Relaxed point defects in Ca2Hf7O16 (R-3)

Each is one defect in a periodic cell, named by the atoms that it adds and removes. Nearby atoms may have rearranged, and its site needn't be the most stable one. Unless it was free, the lattice is the bulk crystal's, which may come from another functional.

Ca in place of one O atom (Ca7Hf21O47, charge +1, atomic moments summing to 0.6 μB), loosely relaxed in r2SCAN:
75
Lattice="-3.1636 -1.8265 -8.785 -9.4907 -5.4794 0 -9.4907 5.4794 0" pbc="T T T"
Hf -21.851 -1.853 -8.675
Ca -16.022 -5.11 -8.604
Ca -16.054 1.517 -8.627
O -4.853 -1.763 -7.768
O -11.658 -5.743 -7.721
O -8.642 -3.421 -7.721
O -15.016 -3.307 -7.667
O -17.604 -1.75 -7.702
O -11.27 -1.759 -7.721
O -14.913 -0.283 -7.71
O -8.572 -0.282 -7.696
O -11.698 2.002 -7.717
O -12.659 -3.645 -6.494
O -6.323 -3.649 -6.346
O -12.653 -0.006 -6.265
O -6.313 0.023 -6.271
O -9.474 1.826 -6.292
O -9.503 -5.474 -6.21
Hf -8.328 -3.864 -5.756
Hf -14.607 -3.826 -5.771
Hf -18.158 -1.813 -5.775
Hf -11.873 -1.843 -5.795
Hf -5.506 -1.815 -5.836
Hf -14.619 0.214 -5.758
Hf -11.483 -5.206 -5.733
Hf -8.301 0.204 -5.738
Hf -11.457 1.573 -5.74
O -3.983 -0.297 -5.287
O -16.765 -3.336 -5.182
O -10.425 -3.303 -5.244
O -14.048 -1.885 -5.202
O -7.703 -1.892 -5.218
O -16.629 -0.227 -5.185
O -10.318 -0.243 -5.177
O -13.601 2.157 -5.214
O -10.879 3.567 -5.185
O -5.49 -1.566 -3.654
O -8.523 -3.95 -3.62
O -18.14 -1.589 -3.598
O -11.843 -1.545 -3.587
O -14.424 0.099 -3.603
O -8.105 0.052 -3.581
O -11.704 1.5 -3.586
O -5.404 1.508 -3.578
O -11.261 -5.408 -3.543
Hf -4.086 0.009 -3.2
Hf -10.703 -3.395 -3.124
Hf -10.635 3.391 -3.063
Hf -13.793 -2.082 -3.021
Hf -7.528 -2.026 -3.029
Hf -16.594 0.004 -3.035
Hf -10.308 -0.029 -3.001
Hf -13.808 2.068 -3.042
Hf -7.49 2.056 -3.02
O -15.792 -1.818 -2.564
O -6.316 -3.623 -2.506
O -9.52 -1.862 -2.492
O -3.128 -1.783 -2.492
O -9.484 1.798 -2.485
O -12.599 -3.65 -2.221
O -13.614 -1.486 -1.074
O -7.26 -1.511 -1.1
O -4.595 -0.069 -1.15
O -10.866 -0.024 -1.067
Ca -2.28 0.016 -1.116
O -13.55 1.569 -1.096
O -7.179 1.59 -1.08
O -10.244 3.96 -1.118
O -17.032 -0.028 -1.027
Ca -6.346 -3.64 -0.021
Ca -9.439 -1.738 -0.028
Hf -12.667 0.029 -0.014
Hf -6.323 0.012 -0.025
Ca -9.464 1.828 -0.016
Ca -6.322 3.643 -0.01

Ca in place of one O atom (Ca7Hf21O47, charge -1, atomic moments summing to 0.6 μB), loosely relaxed in r2SCAN:
75
Lattice="-3.1636 -1.8265 -8.785 -9.4907 -5.4794 0 -9.4907 5.4794 0" pbc="T T T"
Hf -15.815 -1.808 -8.757
Ca -9.521 -5.474 -8.693
Hf -9.47 -1.821 -8.734
Ca -6.33 0.026 -8.659
Ca -15.828 1.812 -8.728
Ca -12.636 -0.027 -8.63
O -8.713 -3.463 -7.662
O -15.026 -3.391 -7.667
O -17.579 -1.664 -7.664
O -11.831 2.08 -7.675
O -11.765 -5.84 -7.617
O -4.959 -1.787 -7.623
O -11.229 -1.668 -7.648
O -8.439 -0.454 -7.631
O -14.822 -0.304 -7.649
O -9.371 1.753 -6.644
O -12.648 -3.559 -6.541
O -6.424 -3.674 -6.36
Ca -12.665 3.565 -6.272
O -6.325 0.028 -6.153
O -9.533 -5.502 -6.136
O -12.608 0.046 -6.104
Hf -11.447 -4.967 -5.681
Hf -8.358 -3.912 -5.726
Hf -14.598 -3.827 -5.711
Hf -18.17 -1.908 -5.713
Hf -11.875 -1.822 -5.705
Hf -5.828 -1.847 -5.665
Hf -14.636 0.212 -5.711
Hf -8.299 0.278 -5.653
Hf -11.109 1.387 -5.654
O -16.695 -3.287 -5.174
O -10.382 -3.245 -5.196
O -14.059 -1.87 -5.176
O -10.235 -0.41 -5.188
O -16.638 -0.247 -5.155
O -3.961 -0.159 -5.193
O -10.794 3.48 -5.209
O -7.775 -1.919 -5.117
O -13.848 2.137 -5.114
O -11.251 -5.421 -3.578
O -5.528 -1.558 -3.567
O -14.447 0.085 -3.55
O -11.754 1.468 -3.561
O -5.329 1.49 -3.563
O -8.53 -3.98 -3.549
O -18.168 -1.535 -3.532
O -11.848 -1.546 -3.54
O -8.028 0.041 -3.483
Hf -10.673 3.325 -3.085
Hf -10.759 -3.391 -3.026
Hf -13.818 -2.092 -2.994
Hf -16.59 -0.011 -3.03
Hf -3.91 -0.011 -3.001
Hf -10.225 0.094 -2.981
Hf -7.592 2.04 -3.015
Hf -13.813 2.099 -2.978
Hf -7.538 -2.053 -2.901
O -15.825 -1.846 -2.559
O -9.526 -1.809 -2.54
O -15.809 1.83 -2.373
O -12.659 -3.664 -2.209
O -9.484 1.858 -2.121
O -10.321 -3.863 -1.072
O -13.627 -1.456 -1.065
O -4.519 -0.259 -1.106
O -17.2 -0.072 -1.078
O -7.071 1.552 -1.079
O -13.4 1.684 -1.067
O -10.598 4.046 -1.15
O -7.336 -1.566 -0.981
O -10.875 -0.065 -1.044
Hf -9.527 -5.494 -0.241
Ca -15.805 -1.837 -0.126
Ca -9.544 -1.793 -0.058

Ca in place of one O atom (Ca7Hf21O47, charge -3, atomic moments summing to 0.6 μB), loosely relaxed in r2SCAN:
75
Lattice="-3.1636 -1.8265 -8.785 -9.4907 -5.4794 0 -9.4907 5.4794 0" pbc="T T T"
Hf -15.81 -1.817 -8.761
Hf -9.475 -1.83 -8.731
Ca -9.544 -5.458 -8.626
Ca -12.624 -0.043 -8.612
Ca -6.316 0.02 -8.601
O -17.589 -1.652 -7.668
O -14.807 -0.328 -7.652
O -11.84 2.068 -7.676
O -11.742 -5.829 -7.641
O -8.742 -3.457 -7.644
O -15.051 -3.398 -7.644
O -4.946 -1.773 -7.634
O -11.219 -1.66 -7.631
O -8.427 -0.443 -7.636
O -12.65 -3.557 -6.619
O -9.386 1.756 -6.647
O -6.417 -3.68 -6.515
Ca -12.652 3.606 -6.307
O -9.537 -5.486 -6.088
O -12.623 0.025 -6.094
O -6.309 0.001 -6.104
Hf -8.306 -3.907 -5.687
Hf -14.557 -3.832 -5.674
Hf -18.18 -1.907 -5.705
Hf -11.905 -1.858 -5.664
Hf -14.66 0.249 -5.71
Hf -8.297 0.28 -5.654
Hf -11.138 1.382 -5.653
Hf -11.467 -4.914 -5.641
Hf -5.844 -1.922 -5.628
O -16.701 -3.292 -5.177
O -10.353 -3.219 -5.195
O -14.099 -1.85 -5.18
O -7.829 -1.888 -5.155
O -10.246 -0.399 -5.186
O -16.64 -0.287 -5.186
O -3.956 -0.179 -5.186
O -13.776 2.142 -5.155
O -10.804 3.475 -5.208
O -11.229 -5.437 -3.553
O -14.431 0.101 -3.551
O -11.752 1.469 -3.563
O -8.563 -4.006 -3.518
O -5.515 -1.551 -3.54
O -18.165 -1.542 -3.538
O -11.845 -1.489 -3.509
O -8.031 0.041 -3.489
O -5.382 1.471 -3.53
Hf -16.558 0.04 -3.056
Hf -10.672 3.313 -3.094
Hf -10.808 -3.385 -3.048
Hf -13.796 -2.13 -3.021
Hf -3.885 0.039 -3.022
Hf -10.217 0.084 -2.99
Hf -7.587 2.047 -3.018
Hf -13.864 2.098 -2.998
Hf -7.511 -2.119 -2.944
O -15.813 -1.829 -2.593
O -9.514 -1.823 -2.576
O -15.805 1.817 -2.185
O -12.666 -3.655 -2.111
O -9.487 1.85 -2.113
O -10.595 4.037 -1.155
O -10.313 -3.863 -1.082
O -13.636 -1.439 -1.073
O -4.531 -0.249 -1.108
O -17.218 -0.116 -1.101
O -7.075 1.577 -1.067
O -13.352 1.673 -1.097
O -7.344 -1.529 -1.014
O -10.862 -0.091 -1.041
Hf -9.532 -5.49 -0.264
Ca -15.803 -1.827 -0.144
Ca -9.526 -1.807 -0.101
Ca -12.665 3.643 -0.021

Ca in place of one Hf atom (Ca7Hf20O48, charge -2), loosely relaxed in r2SCAN:
75
Lattice="-3.1636 -1.8265 -8.785 -9.4907 -5.4794 0 -9.4907 5.4794 0" pbc="T T T"
Hf -12.675 -7.273 -8.767
Ca -9.486 -5.467 -8.769
Ca -6.334 -3.65 -8.778
Hf -15.827 -1.811 -8.778
Hf -9.483 -1.835 -8.783
O -11.647 -5.837 -7.656
O -14.978 -3.355 -7.69
O -8.598 -3.401 -7.728
O -4.973 -1.896 -7.687
O -17.63 -1.773 -7.718
O -11.28 -1.758 -7.714
O -14.886 -0.272 -7.712
O -8.563 -0.295 -7.723
O -11.787 2.051 -7.712
O -9.48 1.812 -6.357
O -12.665 -3.657 -6.323
O -12.652 -0.015 -6.252
O -6.317 0 -6.306
O -15.824 1.805 -6.267
O -18.959 -0.007 -6.227
Hf -14.651 -3.873 -5.766
Hf -8.338 -3.854 -5.768
Hf -18.17 -1.827 -5.77
Hf -11.821 -1.836 -5.751
Hf -5.525 -1.824 -5.771
Hf -14.63 0.194 -5.763
Hf -8.29 0.206 -5.786
Hf -11.476 1.603 -5.781
Hf -11.455 -5.249 -5.743
O -10.407 -3.317 -5.339
O -16.782 -3.334 -5.213
O -14.05 -1.915 -5.183
O -7.705 -1.865 -5.226
O -16.617 -0.32 -5.205
O -4.012 -0.251 -5.226
O -10.295 -0.238 -5.195
O -13.599 2.153 -5.197
O -10.837 3.54 -5.212
O -8.361 -3.926 -3.67
O -11.384 -5.52 -3.641
O -18.167 -1.576 -3.593
O -5.497 -1.61 -3.603
O -11.912 -1.42 -3.622
O -14.468 0.11 -3.604
O -8.063 0.091 -3.628
O -11.707 1.531 -3.593
O -5.416 1.456 -3.631
Ca -10.592 -3.507 -2.965
Hf -13.803 -2.047 -3.004
Hf -7.51 -2.028 -3.011
Hf -16.598 0.005 -3.027
Hf -10.323 -0.042 -3.009
Hf -3.974 -0.001 -3.021
Hf -13.83 2.046 -3.005
Hf -7.497 2.038 -3.024
Hf -10.707 3.442 -3.024
O -15.805 -1.833 -2.542
O -3.187 -1.84 -2.474
O -9.491 1.812 -2.481
O -12.773 -3.663 -2.412
O -9.409 -1.724 -2.442
O -15.795 1.831 -2.376
O -13.599 -1.489 -1.071
O -7.212 -1.538 -1.059
O -4.548 -0.07 -1.074
O -17.228 -0.048 -1.106
O -10.894 -0.007 -1.066
O -13.508 1.573 -1.064
O -7.183 1.569 -1.088
O -10.41 3.963 -1.095
O -10.398 -3.839 -0.768
Ca -12.624 -3.646 -0.027
Ca -9.51 -1.816 -0.018
Ca -9.489 1.833 -0.007
Ca -6.338 3.652 -0.012

Ca in place of one Hf atom (Ca7Hf20O48, charge -3, atomic moments summing to 0.6 μB), loosely relaxed in r2SCAN:
75
Lattice="-3.1636 -1.8265 -8.785 -9.4907 -5.4794 0 -9.4907 5.4794 0" pbc="T T T"
Hf -12.662 -7.274 -8.759
Ca -9.499 -5.473 -8.756
Hf -15.835 -1.819 -8.783
Hf -9.484 -1.832 -8.78
Ca -12.646 0.004 -8.77
Ca -15.757 -5.459 -8.739
O -8.611 -3.415 -7.73
O -15.03 -3.344 -7.664
O -4.981 -1.881 -7.694
O -17.639 -1.748 -7.718
O -11.264 -1.733 -7.7
O -14.882 -0.257 -7.727
O -8.528 -0.308 -7.718
O -11.795 2.028 -7.711
O -11.619 -5.904 -7.625
O -12.667 -3.67 -6.554
O -9.474 1.812 -6.392
O -6.297 0.014 -6.262
O -15.832 1.812 -6.274
O -18.977 -0.001 -6.194
O -12.651 -0.032 -6.232
Hf -8.343 -3.858 -5.765
Hf -18.183 -1.827 -5.766
Hf -5.525 -1.825 -5.768
Hf -14.629 0.203 -5.774
Hf -8.281 0.22 -5.777
Hf -11.468 1.586 -5.78
Hf -11.488 -5.197 -5.726
Hf -14.574 -3.868 -5.733
Hf -11.872 -1.896 -5.726
O -10.408 -3.303 -5.354
O -16.798 -3.332 -5.193
O -14.101 -1.888 -5.225
O -7.716 -1.862 -5.228
O -16.627 -0.313 -5.214
O -3.993 -0.291 -5.242
O -10.289 -0.215 -5.183
O -13.59 2.156 -5.212
O -10.821 3.514 -5.191
O -8.365 -3.928 -3.669
O -11.343 -5.525 -3.626
O -18.158 -1.572 -3.582
O -5.504 -1.626 -3.616
O -11.917 -1.397 -3.608
O -14.48 0.125 -3.623
O -8.058 0.091 -3.619
O -5.44 1.436 -3.6
O -11.716 1.528 -3.583
Ca -10.636 -3.493 -2.971
Hf -13.765 -2.12 -3.04
Hf -7.511 -2.035 -3.015
Hf -16.585 -0.002 -3.034
Hf -10.323 -0.034 -3.017
Hf -3.941 0.05 -3.037
Hf -7.495 2.044 -3.021
Hf -13.836 2.053 -3.01
Hf -10.709 3.442 -3.02
O -15.781 -1.838 -2.563
O -3.189 -1.826 -2.501
O -9.419 -1.728 -2.478
O -9.491 1.812 -2.471
O -15.801 1.83 -2.36
O -12.778 -3.676 -2.226
O -13.604 -1.452 -1.098
O -7.237 -1.534 -1.058
O -17.222 -0.07 -1.109
O -4.585 -0.12 -1.095
O -10.889 -0.014 -1.063
O -13.504 1.593 -1.069
O -7.178 1.582 -1.077
O -10.418 3.961 -1.086
O -10.356 -3.833 -0.77
Ca -9.509 -1.79 -0.08
Ca -15.81 -1.826 -0.032
Ca -3.179 -1.817 -0.017

Hf in place of one O atom (Ca6Hf22O47, charge +2), loosely relaxed in r2SCAN:
75
Lattice="-3.1636 -1.8265 -8.785 -9.4907 -5.4794 0 -9.4907 5.4794 0" pbc="T T T"
Ca -9.507 1.834 -8.781
Ca -12.595 -3.525 -8.733
Hf -21.93 -1.845 -8.716
Ca -16.078 -5.205 -8.588
Ca -16.069 1.561 -8.609
O -5.093 -1.72 -7.958
O -11.747 -5.694 -7.757
O -8.662 -3.425 -7.698
O -14.972 -3.346 -7.699
O -17.594 -1.767 -7.703
O -11.26 -1.779 -7.724
O -14.916 -0.298 -7.699
O -8.625 -0.271 -7.662
O -11.755 2.018 -7.723
O -12.66 -3.634 -6.331
O -6.322 -3.65 -6.335
O -12.657 -0.006 -6.284
O -6.342 0.02 -6.257
O -9.487 1.838 -6.274
O -18.999 -0.012 -6.238
Hf -5.528 -1.809 -5.857
Hf -11.486 -5.264 -5.767
Hf -8.33 -3.87 -5.757
Hf -14.661 -3.819 -5.792
Hf -18.146 -1.813 -5.783
Hf -11.849 -1.803 -5.795
Hf -14.621 0.207 -5.759
Hf -11.48 1.581 -5.765
Hf -8.323 0.204 -5.724
O -4.008 -0.279 -5.306
O -16.755 -3.334 -5.18
O -10.452 -3.341 -5.225
O -14.037 -1.885 -5.182
O -7.706 -1.902 -5.213
O -10.325 -0.251 -5.172
O -16.639 -0.216 -5.172
O -13.593 2.169 -5.24
O -10.906 3.576 -5.197
O -5.493 -1.61 -3.667
O -11.309 -5.386 -3.56
O -8.526 -3.938 -3.603
O -18.146 -1.607 -3.608
O -11.825 -1.592 -3.609
O -8.103 0.045 -3.573
O -14.409 0.102 -3.596
O -11.694 1.485 -3.599
O -5.333 1.573 -3.568
Hf -4.109 -0.039 -3.155
Hf -10.592 -3.356 -3.135
Hf -10.62 3.333 -3.112
Hf -13.8 -2.048 -2.985
Hf -7.495 -2.024 -3.018
Hf -16.595 0.01 -3.024
Hf -10.294 -0.032 -2.989
Hf -13.797 2.055 -3.034
Hf -7.464 2.056 -3.014
O -6.308 -3.637 -2.491
O -15.804 -1.796 -2.542
O -9.462 1.782 -2.465
O -9.491 -1.859 -2.403
O -12.567 3.686 -2.448
O -12.52 -3.644 -2.281
Hf -2.162 0.014 -1.365
O -10.256 3.968 -1.161
O -13.625 -1.502 -1.058
O -7.194 -1.496 -1.105
O -10.87 -0.018 -1.069
O -13.544 1.558 -1.097
O -7.133 1.575 -1.09
O -17.088 -0.006 -1.031
O -4.407 -0.017 -0.987
Ca -6.354 -3.647 -0.018
Hf -12.664 0.024 -0.014
Hf -6.288 0.017 -0.012
Ca -9.479 1.823 -0.011

Hf in place of one O atom (Ca6Hf22O47, charge +4), loosely relaxed in r2SCAN:
75
Lattice="-3.1636 -1.8265 -8.785 -9.4907 -5.4794 0 -9.4907 5.4794 0" pbc="T T T"
Hf -9.484 -1.815 -8.775
Ca -12.63 -0.046 -8.778
Ca -12.598 -3.525 -8.717
Hf -21.789 -1.826 -8.707
Ca -16.094 -5.116 -8.57
Ca -16.12 1.491 -8.607
O -5.047 -1.676 -8.045
O -11.715 -5.675 -7.755
O -8.663 -3.41 -7.686
O -14.945 -3.338 -7.711
O -17.573 -1.778 -7.709
O -11.265 -1.795 -7.718
O -14.91 -0.29 -7.71
O -8.609 -0.281 -7.669
O -11.754 2.041 -7.736
O -6.317 -3.627 -6.372
O -12.649 -3.648 -6.278
O -12.646 0.001 -6.296
O -6.329 0.011 -6.271
O -9.492 1.829 -6.28
O -18.981 -0.011 -6.243
Hf -11.446 -5.26 -5.76
Hf -14.663 -3.796 -5.804
Hf -18.127 -1.824 -5.8
Hf -11.845 -1.801 -5.776
Hf -5.556 -1.816 -5.821
Hf -14.615 0.212 -5.778
Hf -11.474 1.572 -5.756
Hf -8.331 -3.864 -5.746
Hf -8.327 0.197 -5.722
O -3.998 -0.291 -5.276
O -16.759 -3.35 -5.174
O -10.44 -3.347 -5.198
O -14.037 -1.873 -5.192
O -7.685 -1.904 -5.183
O -10.329 -0.26 -5.162
O -16.624 -0.194 -5.179
O -13.61 2.175 -5.233
O -10.907 3.583 -5.212
O -5.511 -1.57 -3.66
O -11.334 -5.399 -3.553
O -8.552 -3.962 -3.571
O -18.15 -1.596 -3.619
O -11.82 -1.636 -3.591
O -14.384 0.075 -3.589
O -11.688 1.505 -3.606
O -5.318 1.541 -3.601
O -8.139 0.048 -3.55
Hf -4.196 -0.079 -3.224
Hf -10.634 3.37 -3.154
Hf -10.611 -3.388 -3.115
Hf -16.582 -0.004 -3.059
Hf -13.81 -2.035 -2.99
Hf -7.541 -2.038 -2.992
Hf -10.293 -0.024 -2.973
Hf -13.79 2.016 -3.039
Hf -7.506 2.056 -3.007
O -6.303 -3.634 -2.55
O -15.808 -1.819 -2.551
O -9.514 -1.88 -2.376
O -3.099 -1.758 -2.442
O -9.497 1.833 -2.44
O -12.562 -3.723 -2.271
Hf -2.24 0.009 -1.211
O -10.286 4.14 -1.208
O -13.604 -1.501 -1.074
O -7.183 -1.513 -1.098
O -10.85 -0.006 -1.059
O -4.408 -0.047 -1.063
O -13.546 1.539 -1.113
O -7.145 1.559 -1.092
O -17.028 0.002 -1.035
Ca -6.323 -3.628 -0.032
Hf -12.646 0.027 -0.022
Ca -6.319 3.636 -0.009

Hf in place of one O atom (Ca6Hf22O47, charge +6), loosely relaxed in r2SCAN:
75
Lattice="-3.1636 -1.8265 -8.785 -9.4907 -5.4794 0 -9.4907 5.4794 0" pbc="T T T"
Ca -12.737 -3.605 -8.757
Hf -9.554 -1.772 -8.758
Ca -12.627 -0.093 -8.771
Hf -21.87 -1.836 -8.673
Ca -16.067 1.408 -8.603
Ca -16.122 -5.152 -8.499
O -5.132 -1.839 -8.007
O -11.766 -5.672 -7.757
O -8.617 -3.385 -7.775
O -11.296 -1.836 -7.763
O -14.95 -3.366 -7.73
O -17.606 -1.912 -7.75
O -14.931 -0.349 -7.744
O -8.684 -0.213 -7.656
O -11.706 2.107 -7.701
O -15.844 1.794 -6.384
O -12.682 -3.637 -6.305
O -19.011 -0.039 -6.305
O -12.639 0.008 -6.339
O -6.368 0.012 -6.251
O -9.545 1.874 -6.013
Hf -5.595 -1.859 -5.909
Hf -11.507 -5.252 -5.812
Hf -8.366 -3.866 -5.832
Hf -14.683 -3.788 -5.817
Hf -18.078 -1.799 -5.815
Hf -11.862 -1.819 -5.803
Hf -14.633 0.187 -5.833
Hf -8.365 0.193 -5.704
Hf -11.552 1.603 -5.722
O -10.424 -3.36 -5.288
O -14.059 -1.826 -5.27
O -4.054 -0.295 -5.323
O -13.634 2.149 -5.252
O -16.692 -3.302 -5.15
O -7.72 -1.914 -5.226
O -16.655 -0.228 -5.192
O -10.38 -0.327 -5.104
O -11.078 3.709 -5.075
O -5.523 -1.664 -3.727
O -8.577 -3.964 -3.622
O -14.64 -3.827 -3.563
O -11.889 -1.876 -3.573
O -18.212 -1.602 -3.611
O -14.424 0.085 -3.622
O -8.082 0.087 -3.578
O -11.729 1.482 -3.566
O -11.762 -4.987 -3.367
Hf -4.327 -0.143 -3.301
Hf -10.478 -3.337 -3.2
Hf -13.932 -1.846 -3.107
Hf -16.664 0.013 -3.07
Hf -10.641 3.277 -3.121
Hf -7.509 -2.016 -3.043
Hf -10.275 -0.007 -2.978
Hf -13.831 2.012 -3.047
Hf -7.523 2.075 -3.01
O -6.342 -3.659 -2.542
O -15.875 -1.772 -2.519
O -9.45 -1.801 -2.444
O -3.141 -1.725 -2.42
O -9.492 1.797 -2.416
Hf -2.3 -0.007 -1.254
O -10.574 -3.939 -1.194
O -13.509 -1.639 -1.168
O -7.039 -1.427 -1.209
O -4.278 0.31 -1.19
O -10.318 4.134 -1.241
O -17.173 0.036 -1.074
O -10.875 -0.047 -1.083
O -13.572 1.5 -1.133
O -7.169 1.584 -1.098
Ca -6.359 -3.62 -0.071
Ca -15.836 -1.836 -0.051
Hf -12.666 -0.042 -0.067

Hf in place of one O atom (Ca6Hf22O47, charge -2), loosely relaxed in r2SCAN:
75
Lattice="-3.1636 -1.8265 -8.785 -9.4907 -5.4794 0 -9.4907 5.4794 0" pbc="T T T"
Hf -15.807 -1.817 -8.772
Hf -3.176 -1.82 -8.755
Hf -9.49 -1.853 -8.741
Ca -12.646 -0.025 -8.713
Ca -6.289 -0.012 -8.694
Ca -9.483 -5.442 -8.637
O -11.71 -5.751 -7.728
O -15.055 -3.43 -7.698
O -4.969 -1.803 -7.685
O -17.612 -1.703 -7.723
O -11.235 -1.667 -7.695
O -14.813 -0.405 -7.676
O -8.439 -0.373 -7.722
O -11.792 2.072 -7.726
O -8.811 -3.406 -7.623
O -12.678 -3.492 -6.55
O -15.941 1.675 -6.642
O -9.386 1.751 -6.496
O -6.265 -0.057 -6.168
O -18.981 -0.006 -6.169
O -12.672 -0.009 -6.24
Hf -11.476 -5.042 -5.868
Hf -14.671 -3.808 -5.759
Hf -5.754 -2.049 -5.806
Hf -18.131 -1.852 -5.769
Hf -11.874 -1.782 -5.763
Hf -8.251 0.189 -5.79
Hf -11.352 1.525 -5.848
Hf -8.268 -3.917 -5.679
Hf -14.705 0.226 -5.722
O -13.734 2.025 -5.295
O -16.75 -3.344 -5.187
O -7.858 -1.902 -5.232
O -16.64 -0.372 -5.183
O -10.283 -0.247 -5.19
O -10.614 3.402 -5.17
O -13.419 -5.279 -5.072
O -10.5 -3.276 -5.14
O -14.028 -1.909 -5.129
Hf -3.165 -1.768 -4.551
O -5.407 -1.56 -3.655
O -11.701 1.624 -3.666
O -11.337 -5.475 -3.618
O -11.844 -1.536 -3.584
O -8.105 0.101 -3.621
O -8.644 -4.067 -3.534
O -18.097 -1.63 -3.541
O -14.41 0.03 -3.519
O -5.421 1.58 -3.48
Hf -7.437 -2.129 -3.085
Hf -10.663 -3.456 -3.005
Hf -13.855 -1.999 -2.964
Hf -10.284 -0.024 -3.037
Hf -16.609 0.065 -3.028
Hf -14.004 1.966 -2.98
Hf -7.472 2.047 -2.966
Hf -4.019 0.138 -2.892
Hf -10.536 3.404 -2.931
O -9.46 -1.843 -2.594
O -15.825 -1.776 -2.497
O -12.626 -3.579 -2.346
O -9.471 1.751 -2.331
O -6.392 -3.652 -2.11
O -10.336 -3.9 -1.05
O -7.269 -1.416 -1.146
O -17.291 -0.105 -1.091
O -10.887 -0.122 -1.103
O -13.4 1.636 -1.087
O -13.628 -1.487 -1.04
O -4.47 -0.176 -0.996
O -7.122 1.617 -1.043
O -10.515 3.95 -1.022
Ca -15.821 -1.798 -0.062
Ca -9.456 -1.804 -0.105
Ca -12.636 3.615 -0.064

Hf in place of one O atom (Ca6Hf22O47, charge -4), loosely relaxed in r2SCAN:
75
Lattice="-3.1636 -1.8265 -8.785 -9.4907 -5.4794 0 -9.4907 5.4794 0" pbc="T T T"
Hf -12.653 -7.257 -8.752
Hf -15.812 -1.826 -8.776
Hf -9.495 -1.874 -8.747
Ca -12.636 -0.055 -8.665
Ca -9.525 -5.47 -8.619
Ca -6.278 -0.012 -8.617
O -11.724 -5.722 -7.71
O -8.784 -3.461 -7.672
O -4.939 -1.761 -7.655
O -17.621 -1.67 -7.719
O -11.198 -1.67 -7.66
O -14.824 -0.353 -7.699
O -8.421 -0.426 -7.708
O -11.797 2.064 -7.724
O -15.148 -3.406 -7.65
O -12.743 -3.471 -6.691
O -15.942 1.741 -6.635
O -9.371 1.747 -6.557
O -12.674 -0.039 -6.216
O -6.297 -0.031 -6.156
O -9.559 -5.501 -6.123
Hf -11.35 1.508 -5.857
Hf -11.543 -4.92 -5.797
Hf -5.733 -2.009 -5.776
Hf -18.127 -1.848 -5.763
Hf -8.265 0.207 -5.78
Hf -8.293 -3.918 -5.683
Hf -14.601 -3.816 -5.716
Hf -11.919 -1.854 -5.698
Hf -14.71 0.247 -5.735
O -13.731 2.036 -5.299
O -16.779 -3.338 -5.152
O -10.365 -3.193 -5.23
O -7.831 -1.898 -5.235
O -14.149 -1.838 -5.183
O -16.662 -0.346 -5.211
O -10.268 -0.222 -5.159
O -3.993 -0.016 -5.238
O -10.524 3.295 -5.072
Hf -12.586 3.666 -4.538
O -11.311 -5.481 -3.64
O -5.401 -1.577 -3.649
O -8.094 0.096 -3.613
O -11.71 1.603 -3.621
O -8.644 -4.067 -3.544
O -18.066 -1.604 -3.502
O -11.848 -1.439 -3.542
O -14.427 0.04 -3.537
O -5.422 1.534 -3.51
Hf -10.785 -3.449 -3.093
Hf -7.466 -2.153 -3.092
Hf -13.79 -2.071 -3.04
Hf -10.279 -0.011 -3.025
Hf -16.6 0.058 -3.036
Hf -3.954 0.187 -2.954
Hf -14.002 1.96 -2.972
Hf -7.457 2.049 -2.967
Hf -10.506 3.4 -2.887
O -9.492 -1.857 -2.632
O -15.783 -1.799 -2.539
O -9.439 1.752 -2.296
O -6.401 -3.651 -2.103
O -12.638 -3.571 -2.102
O -7.313 -1.424 -1.152
O -10.299 -3.935 -1.103
O -13.633 -1.403 -1.097
O -4.508 -0.206 -1.073
O -17.246 -0.118 -1.069
O -10.86 -0.126 -1.067
O -13.408 1.658 -1.081
O -7.086 1.615 -1.041
O -10.521 3.964 -0.987
Ca -9.452 -1.862 -0.184
Ca -15.791 -1.788 -0.102
Ca -12.667 3.628 -0.068

Hf in place of one O atom (Ca6Hf22O47, charge +3, atomic moments summing to 0.9 μB), loosely relaxed in r2SCAN:
75
Lattice="-3.1636 -1.8265 -8.785 -9.4907 -5.4794 0 -9.4907 5.4794 0" pbc="T T T"
Hf -9.471 -1.812 -8.783
Ca -12.599 -3.521 -8.721
Hf -21.863 -1.83 -8.71
Ca -16.085 -5.165 -8.578
Ca -16.095 1.536 -8.606
O -5.083 -1.708 -8.01
O -11.734 -5.681 -7.756
O -8.664 -3.416 -7.689
O -14.955 -3.343 -7.704
O -17.583 -1.773 -7.705
O -11.271 -1.788 -7.722
O -14.913 -0.291 -7.706
O -8.618 -0.273 -7.666
O -11.762 2.032 -7.733
O -6.32 -3.64 -6.351
O -12.652 -3.642 -6.293
O -12.651 -0.002 -6.292
O -6.335 0.016 -6.265
O -9.492 1.834 -6.278
O -18.99 -0.012 -6.24
Hf -11.466 -5.265 -5.763
Hf -8.329 -3.867 -5.751
Hf -14.659 -3.812 -5.793
Hf -18.135 -1.82 -5.793
Hf -11.848 -1.8 -5.784
Hf -5.538 -1.812 -5.845
Hf -14.618 0.209 -5.769
Hf -11.48 1.576 -5.764
Hf -8.324 0.2 -5.724
O -4.001 -0.284 -5.286
O -16.757 -3.344 -5.178
O -10.445 -3.345 -5.21
O -14.036 -1.876 -5.188
O -7.691 -1.902 -5.197
O -10.325 -0.258 -5.169
O -16.631 -0.206 -5.172
O -13.602 2.169 -5.237
O -10.908 3.579 -5.207
O -5.494 -1.595 -3.657
O -11.316 -5.396 -3.555
O -8.539 -3.948 -3.586
O -18.146 -1.607 -3.617
O -11.819 -1.611 -3.6
O -8.119 0.047 -3.561
O -14.394 0.085 -3.589
O -11.689 1.491 -3.607
O -5.322 1.562 -3.587
Hf -4.151 -0.057 -3.174
Hf -10.595 -3.369 -3.127
Hf -10.626 3.344 -3.138
Hf -13.805 -2.034 -2.988
Hf -7.511 -2.029 -3.004
Hf -16.591 0.001 -3.039
Hf -10.292 -0.03 -2.982
Hf -13.795 2.034 -3.035
Hf -7.483 2.055 -3.011
O -6.306 -3.64 -2.52
O -15.807 -1.807 -2.541
O -9.479 1.806 -2.455
O -9.499 -1.869 -2.387
O -12.574 3.689 -2.44
O -12.544 -3.675 -2.287
Hf -2.204 0.013 -1.318
O -10.261 4.066 -1.202
O -13.613 -1.504 -1.063
O -7.186 -1.506 -1.099
O -10.861 -0.01 -1.065
O -13.548 1.55 -1.101
O -7.144 1.567 -1.09
O -17.062 0.002 -1.029
O -4.427 -0.031 -1.019
Ca -6.336 -3.636 -0.027
Hf -12.655 0.026 -0.016
Ca -9.474 1.802 -0.004
Ca -6.332 3.65 -0.002
